Relaxed crystal structures

FeGa2O4 (Imma), relaxed in r2SCAN:
{"group": "Imma", "cell": {"a": 5.769, "b": 5.985, "c": 8.426}, "sites": [["Fe", "4c", 0.25, 0.25, 0.25], ["Ga", "4a", 0, 0, 0], ["Ga", "4e", 0, 0.25, 0.6351], ["O", "8h", 0, 0.0017, 0.2346], ["O", "8i", 0.2354, 0.25, 0.9978]]}

MnGa2O4 (Fd-3m), relaxed in r2SCAN:
{"group": "Fd-3m", "origin": 2, "cell": {"a": 8.44}, "sites": [["Mn", "8a", 0.125, 0.125, 0.125], ["Ga", "16d", 0.5, 0.5, 0.5], ["O", "32e", 0.2638, 0.2638, 0.2638]]}

MnGa2Se4 (I-42m), relaxed in r2SCAN:
{"group": "I-42m", "cell": {"a": 5.469, "c": 11.677}, "sites": [["Mn", "2a", 0, 0, 0], ["Ga", "4d", 0, 0.5, 0.25], ["Se", "8i", 0.232, 0.232, 0.3755]]}

Ga2VO4 (Imma), relaxed in r2SCAN:
{"group": "Imma", "cell": {"a": 5.734, "b": 6.034, "c": 8.425}, "sites": [["Ga", "4a", 0, 0, 0], ["Ga", "4e", 0, 0.25, 0.6347], ["V", "4c", 0.25, 0.25, 0.25], ["O", "8h", 0, -0.0012, 0.2341], ["O", "8i", 0.2356, 0.25, 1.0005]]}

MnGa2O4 (Imma), relaxed in r2SCAN:
{"group": "Imma", "cell": {"a": 5.819, "b": 6.051, "c": 8.457}, "sites": [["Mn", "4c", 0.25, 0.25, 0.25], ["Ga", "4a", 0, 0, 0], ["Ga", "4e", 0, 0.25, 0.638], ["O", "8h", 0, -0.0019, 0.2322], ["O", "8i", 0.2359, 0.25, 0.9957]]}
